Relaxed structures from a DFT study of Ag on In's site in free-standing monolayer InSe

They can include metastable forms and reference structures, such as a clean host or a free molecule. Learned potentials proposed many of the starting structures, and made any amorphous part.

A slab (AgIn71Se72, charge -2), relaxed in rev-vdW-DF2:
144
Lattice="24.2958 0 0 -12.1479 21.0408 0 0 0 21" pbc="T T F"
Se 0 2.315 7.71
Se 10.122 5.844 7.75
Se 14.174 5.844 7.75
Se -10.141 19.882 7.708
Se 10.143 19.883 7.706
Se 4.023 2.322 7.793
Se 8.088 2.337 7.754
Se 12.148 2.339 7.752
Se 16.208 2.337 7.753
Se 20.272 2.323 7.79
Se -2.022 5.827 7.776
Se 2.022 5.827 7.777
Se 6.068 5.836 7.753
Se 18.228 5.836 7.753
Se -4.049 9.347 7.75
Se 0 9.345 7.756
Se 4.048 9.347 7.751
Se 8.099 9.351 7.752
Se 12.148 9.353 7.75
Se 16.197 9.351 7.752
Se -6.077 12.861 7.75
Se -2.026 12.857 7.754
Se 2.026 12.857 7.754
Se 6.077 12.861 7.751
Se 10.128 12.867 7.754
Se 14.168 12.867 7.752
Se -8.111 16.376 7.775
Se -4.055 16.368 7.756
Se 0 16.367 7.754
Se 4.054 16.368 7.756
Se 8.111 16.375 7.775
Se 12.148 16.394 7.79
Se -6.09 19.878 7.777
Se -2.029 19.873 7.751
Se 2.029 19.873 7.751
Se 6.09 19.878 7.776
In 6.04 3.487 9.049
In 10.111 3.499 9.036
In 14.185 3.499 9.036
In 18.256 3.487 9.049
In -4.035 6.999 9.046
In 4.036 6.999 9.046
In 8.086 7.007 9.037
In 12.148 7.013 9.035
In 16.21 7.006 9.036
In -6.069 10.523 9.035
In -2.023 10.513 9.04
In 2.022 10.513 9.04
In 6.068 10.523 9.036
In 10.123 10.535 9.037
In 14.173 10.535 9.036
In -8.105 14.046 9.045
In -4.055 14.032 9.04
In 0 14.027 9.039
In 4.055 14.032 9.04
In 8.104 14.046 9.047
In 12.148 14.065 9.049
In -2.032 17.536 9.04
In 2.032 17.536 9.04
In -4.069 21.036 9.046
In 0 21.035 9.036
In 4.069 21.036 9.046
In -1.948 3.454 9.075
In 1.948 3.454 9.076
In 0 6.995 9.059
In -6.09 17.543 9.059
In 6.089 17.543 9.059
In -10.13 17.626 9.073
In 10.13 17.626 9.071
In -8.183 20.999 9.076
In 8.183 21 9.072
In 0.001 -0.001 9.341
In 10.111 3.5 11.842
In 14.185 3.5 11.842
In -4.033 7.003 11.849
In 4.034 7.003 11.85
In 8.087 7.007 11.842
In 12.148 7.013 11.839
In 16.21 7.006 11.842
In -6.069 10.523 11.84
In -2.023 10.514 11.847
In 2.023 10.514 11.847
In 6.069 10.523 11.841
In 10.123 10.535 11.843
In 14.172 10.535 11.842
In -8.1 14.046 11.848
In -4.054 14.031 11.847
In 0 14.027 11.845
In 4.054 14.031 11.847
In 8.101 14.046 11.85
In -2.031 17.536 11.847
In 2.031 17.536 11.848
In -4.066 21.033 11.849
In 0 21.035 11.841
In 4.066 21.033 11.85
In -1.92 3.431 11.892
In 1.921 3.431 11.894
In 6.037 3.486 11.852
In 18.26 3.485 11.852
In 0.001 6.993 11.867
In 12.148 14.071 11.852
In -6.092 17.544 11.867
In 6.092 17.544 11.867
In -10.136 17.663 11.89
In 10.138 17.662 11.887
In -8.214 20.99 11.894
In 8.216 20.99 11.889
Ag -12.147 21.038 12.015
Se 4.036 2.33 13.136
Se 8.096 2.339 13.133
Se 12.148 2.339 13.123
Se 16.201 2.339 13.133
Se 20.262 2.329 13.133
Se 6.074 5.842 13.134
Se 10.124 5.845 13.126
Se 14.173 5.845 13.126
Se 18.223 5.842 13.133
Se -2.035 5.85 13.135
Se 2.036 5.85 13.137
Se -4.053 9.356 13.133
Se 0 9.358 13.138
Se 4.053 9.356 13.133
Se 8.099 9.351 13.124
Se 12.148 9.351 13.126
Se 16.196 9.351 13.123
Se -6.072 12.853 13.133
Se -2.025 12.858 13.13
Se 2.024 12.858 13.13
Se 6.072 12.853 13.133
Se 10.126 12.86 13.134
Se 14.17 12.861 13.133
Se -8.1 16.352 13.134
Se -4.043 16.361 13.138
Se 0 16.365 13.13
Se 4.044 16.362 13.138
Se 8.101 16.354 13.135
Se 12.149 16.383 13.132
Se -6.063 19.878 13.136
Se -2.019 19.873 13.133
Se 2.019 19.874 13.133
Se 6.065 19.879 13.134
Se 0 2.383 13.294
Se -10.082 19.849 13.294
Se 10.082 19.848 13.291
